Relaxed point defects in Al2SiO5 (P-1)

Each is one defect in a periodic cell, named by the atoms that it adds and removes. Nearby atoms may have rearranged, and its site needn't be the most stable one. Unless it was free, the lattice is the bulk crystal's, which may come from another functional.

One interstitial H atom (Al24HO60Si12, charge +1), loosely relaxed in r2SCAN:
97
Lattice="-1.092 7.8529 -5.4575 8.2001 0.309 -5.4593 -3.8862 -7.2416 -5.4603" pbc="T T T"
O 2.423 -0.329 -14.552
O 0.456 1.159 -13.456
O 4.225 -2.052 -12.874
O 2.946 1.867 -12.737
Si 4.434 1.2 -12.523
Si 0.974 -1.824 -11.954
O 2.951 -4.463 -11.872
O 0.782 3.053 -11.906
Si 5.965 5.719 -11.937
Al 1.344 1.3 -11.818
O 1.823 -0.453 -11.612
O -2.756 0.142 -11.268
O 4.37 0.138 -11.268
Al 5.115 -1.578 -11.243
O 3.164 4.065 -11.175
O 1.149 -2.821 -10.662
O 6.089 4.718 -10.66
Al 1.451 -4.7 -10.646
H 3.231 -2.683 -10.576
O -0.072 1.083 -10.564
Al -0.67 2.872 -10.635
O 4.642 -5.852 -10.214
O 2.47 1.692 -10.218
Al 2.911 -0.043 -10.059
O 3.506 -1.902 -10.025
Al -4.181 -0.062 -10.021
Si 3.305 3.071 -9.887
O -0.105 -4.932 -9.584
O -1.184 -1.209 -9.596
O 5.924 -1.19 -9.584
O -2.257 2.614 -9.575
O 4.862 2.62 -9.582
O 3.767 6.345 -9.582
Si -0.147 0.037 -9.317
Si 4.822 7.578 -9.313
O 1.346 -0.656 -9.104
Al 6.853 5.142 -8.955
O 2.239 -4.238 -8.945
O 0.099 3.289 -8.943
Al -0.274 5.134 -8.937
Al 1.764 -2.422 -8.841
O -2.22 -3.697 -8.585
O 4.889 -3.691 -8.59
O 2.738 3.852 -8.578
Al -2.509 -1.76 -8.444
Al 4.651 -1.796 -8.387
O 3.814 -0.01 -8.429
O -3.286 0.065 -8.376
Al 2.439 5.789 -8.42
Al 0.763 -4.904 -7.952
O -0.613 0.849 -7.996
O 6.509 0.87 -7.983
Al 5.739 2.695 -7.956
Al -1.381 2.682 -7.95
O 0.437 -2.954 -7.762
O -1.682 4.625 -7.793
O 5.454 4.632 -7.788
O 3.114 -2.368 -7.459
Al -3.611 -4.207 -7.436
Al 3.487 -4.219 -7.42
Al 1.339 3.33 -7.429
O 0.957 5.179 -7.43
O 1.881 1.547 -7.299
Si -1.607 -6.662 -7.058
Si 3.359 0.855 -7.099
O -0.553 -5.428 -6.779
O -1.607 -1.659 -6.816
O 5.49 -1.698 -6.781
O -2.713 2.123 -6.787
O 4.413 2.094 -6.817
O 3.312 5.86 -6.793
Si -0.072 -2.134 -6.457
Al 0.283 0.985 -6.355
O -0.279 2.738 -6.441
Al 7.405 1.002 -6.339
O 0.764 -0.763 -6.16
O -1.419 6.796 -6.151
O 3.306 -0.174 -5.835
O -2.855 -3.767 -5.697
Al 3.895 -1.951 -5.72
O 2.105 3.752 -5.716
Al 1.717 5.594 -5.739
O 0.035 -3.134 -5.186
Al -1.743 2.567 -5.183
O -1.154 0.774 -5.1
O 5.973 0.784 -5.098
O 1.399 1.372 -4.765
Al 1.876 -0.368 -4.563
O 2.431 -2.125 -4.476
O 0.265 5.419 -4.473
Si -2.713 -4.794 -4.428
Si 2.221 2.752 -4.436
Si -1.205 -0.257 -3.838
O 0.27 -0.945 -3.636
O -0.973 2.989 -3.473
O 2.76 -0.234 -2.919
O 0.796 1.266 -1.808

One interstitial H atom (Al56HO140Si28, charge -1), relaxed in r2SCAN:
225
Lattice="-2.8122 -6.9348 -10.9193 -0.018 8.1597 -10.9165 10.366 -7.2372 -5.4608" pbc="T T T"
Al 3.99 -3.947 -24.336
Al 6.698 -3.274 -23.778
O 7.159 -5.053 -23.571
O 5.061 -3.874 -22.808
Al 5.637 -5.637 -22.714
O 6.113 -7.386 -22.534
O 7.47 -2.867 -22.065
Al -0.012 -1.041 -22.115
Al 3.626 -4.057 -21.566
O 3.26 -2.214 -21.585
O 4.215 -5.85 -21.477
O 6.757 -5.245 -21.086
Al 7.288 -6.974 -20.982
Al -2.036 0.515 -20.965
O 7.825 -8.737 -20.86
Si 7.611 -3.879 -20.792
O 5.647 -1.207 -20.843
O 2.044 -4.318 -20.502
O 0.96 -0.605 -20.518
Si 4.184 -6.903 -20.23
Si 2 0.643 -20.241
O 5.668 -7.573 -20.021
O 3.489 -0.027 -20.018
Al 6.217 -9.344 -19.874
O 4.405 -3.643 -19.865
Al 4.033 -1.799 -19.873
O -0.084 -3.099 -19.498
O 7.043 -3.084 -19.485
Al -0.38 -1.162 -19.35
H -1.637 2.574 -19.405
O 8.152 -6.872 -19.3
Al 6.749 -1.152 -19.331
O -1.132 0.553 -19.316
O 3.699 -6.08 -18.915
Al 2.925 -4.254 -18.879
O 1.535 1.463 -18.92
O 2.635 -2.314 -18.719
O -1.865 -1.781 -18.357
Al 7.832 -11.156 -18.283
O 7.45 -9.317 -18.333
Al 5.645 -3.603 -18.339
O 5.264 -1.758 -18.342
O 6.188 -5.377 -18.184
Si -1.634 1.607 -18.142
Si 7.673 -6.064 -17.977
O 1.599 -4.809 -17.713
O 8.723 -4.821 -17.704
O 0.508 -1.093 -17.724
O 7.624 -1.091 -17.709
O -0.501 2.741 -17.646
O 6.184 -11.745 -17.371
Si 4.236 -9.073 -17.412
O 4.026 -4.192 -17.364
Si 2.062 -1.526 -17.413
Si 9.183 -1.542 -17.415
Al 4.59 -5.949 -17.272
Al 2.425 1.599 -17.277
O 5.059 -7.692 -17.081
O 10.013 -0.17 -17.104
O 2.898 -0.15 -17.081
O -1.699 0.499 -16.821
O 7.615 -7.115 -16.731
Al -1.097 -1.286 -16.678
O 5.446 0.446 -16.731
Al 8.215 -8.945 -16.617
O -0.725 -3.167 -16.624
O 6.405 -3.185 -16.621
Al 6.039 -1.342 -16.646
O 4.362 -10.073 -16.131
Al 2.561 -4.368 -16.109
O 2.2 -2.527 -16.133
O 9.307 -2.539 -16.131
Al 0.404 3.168 -16.099
O 3.155 -6.156 -16.027
O 1.02 1.389 -16.01
O 8.101 1.382 -16.027
O 5.706 -5.561 -15.672
O 3.553 1.985 -15.676
Al 6.185 -7.305 -15.486
Al 4.014 0.238 -15.484
O 6.725 -9.05 -15.384
O 4.577 -1.519 -15.39
Si -0.593 -4.17 -15.346
Si 6.537 -4.185 -15.341
Si 4.376 3.366 -15.346
O 0.97 -4.619 -15.051
O -0.127 -0.884 -15.055
O 2.045 -8.444 -15.05
O 8.094 -4.631 -15.037
O 7 -0.9 -15.042
O -1.197 2.919 -15.026
O 5.933 2.924 -15.043
Si 3.097 -7.207 -14.779
Si 0.936 0.337 -14.773
Si 8.052 0.343 -14.771
O 4.58 -7.878 -14.562
O 2.421 -0.34 -14.557
O 9.535 -0.342 -14.57
O 5.491 -11.495 -14.4
Al 5.126 -9.651 -14.411
O 3.336 -3.953 -14.413
Al 2.963 -2.11 -14.419
O 1.167 3.589 -14.403
O 8.081 -10.841 -14.019
O -1.154 -3.394 -14.03
O 5.966 -3.4 -14.033
O 3.802 4.149 -14.039
Al 7.831 -8.996 -13.867
Al -1.443 -1.458 -13.875
Al 5.68 -1.456 -13.876
O -0.046 -7.181 -13.847
O 7.071 -7.168 -13.834
O 4.904 0.367 -13.838
O 2.623 -6.386 -13.462
O 0.457 1.154 -13.453
O 7.559 1.16 -13.456
Al 1.849 -4.56 -13.427
Al 8.974 -4.561 -13.414
Al -0.32 2.979 -13.412
O 3.714 -10.161 -13.266
O 1.564 -2.616 -13.266
O 8.682 -2.622 -13.26
O -0.611 4.914 -13.262
O 6.327 -9.584 -12.86
Al 4.565 -3.909 -12.878
O 4.196 -2.065 -12.888
Al 2.399 3.636 -12.885
O 2.031 5.478 -12.894
O -2.008 -5.692 -12.786
O 5.112 -5.679 -12.731
O 2.94 1.863 -12.739
Si -0.526 -6.352 -12.531
Si 6.597 -6.351 -12.515
Si 4.425 1.191 -12.524
O 1.596 -8.938 -12.262
O 0.533 -5.119 -12.269
O 6.553 -1.397 -12.252
O 5.47 2.431 -12.253
O 8.72 -8.923 -12.238
O 7.651 -5.116 -12.244
O -0.567 -1.411 -12.243
Si 3.154 -9.378 -11.954
Si 0.998 -1.831 -11.955
Si 8.116 -1.833 -11.951
O 2.955 -4.498 -11.912
O 0.785 3.044 -11.9
Al 3.513 -6.255 -11.816
Al 1.346 1.29 -11.811
O 3.986 -8 -11.621
O 1.826 -0.451 -11.627
O -0.582 -7.416 -11.292
O 6.536 -7.395 -11.261
O 4.372 0.142 -11.274
Al 7.128 -9.187 -11.183
O 5.333 -3.488 -11.163
Al 4.969 -1.645 -11.186
O 3.174 4.05 -11.175
O -1.812 -3.554 -11.078
Al 1.497 -4.662 -10.653
O 1.159 -2.817 -10.675
O 8.251 -2.832 -10.67
O 2.093 -6.463 -10.571
O 9.212 -6.463 -10.564
Al 8.623 -4.67 -10.639
O -0.081 1.078 -10.561
Al -0.681 2.862 -10.644
O -2.524 -5.928 -10.337
O 4.636 -5.863 -10.212
O 2.47 1.679 -10.219
Al 5.103 -7.611 -10.017
Al 2.942 -0.065 -10.025
O 1.332 5.683 -9.969
Si 5.468 -4.486 -9.88
O 3.514 -1.816 -9.929
Si 3.297 3.057 -9.888
Si -1.67 -4.615 -9.727
O 8.093 -8.75 -9.579
O -0.014 -4.886 -9.624
O 7.027 -4.93 -9.582
O -1.199 -1.201 -9.571
O 5.938 -1.201 -9.584
Si 9.15 -7.514 -9.317
Si -0.141 0.028 -9.312
O 1.349 -0.64 -9.102
Al 1.894 -2.415 -8.954
Al -0.278 5.126 -8.958
O 9.391 -4.253 -8.947
O 2.291 -4.248 -8.942
O 0.085 3.279 -8.948
O 4.908 -3.698 -8.571
O 6.001 -7.484 -8.377
Al 4.614 -1.758 -8.417
O 3.836 0.071 -8.38
O 8.669 -6.694 -8.004
Al 0.789 -4.862 -7.96
Al 7.91 -4.86 -7.96
O -0.615 0.852 -7.995
O 0.494 -2.916 -7.796
O 7.619 -2.917 -7.802
Al 3.499 -4.212 -7.422
O 3.133 -2.361 -7.428
Al 1.327 3.333 -7.412
O 4.046 -5.988 -7.277
O 1.872 1.561 -7.276
Si 5.53 -6.659 -7.061
Si 3.358 0.889 -7.062
O 6.58 -5.422 -6.793
O 5.49 -1.691 -6.793
Si -0.086 -2.141 -6.488
Al 9.571 -6.572 -6.368
O 1.907 -4.8 -6.445
Al 0.276 0.983 -6.351
O -0.288 2.737 -6.441
O 0.749 -0.762 -6.16
O 3.301 -0.161 -5.814
O 4.271 -3.791 -5.708
Al 3.895 -1.95 -5.733
Al 7.552 -4.983 -5.186
O 0.054 -3.138 -5.204
O 1.4 1.378 -4.762
Al 1.868 -0.371 -4.564
O 2.432 -2.13 -4.48
O 0.269 -0.952 -3.645
Al 0.812 -2.725 -3.497
Al 3.531 -2.067 -2.965
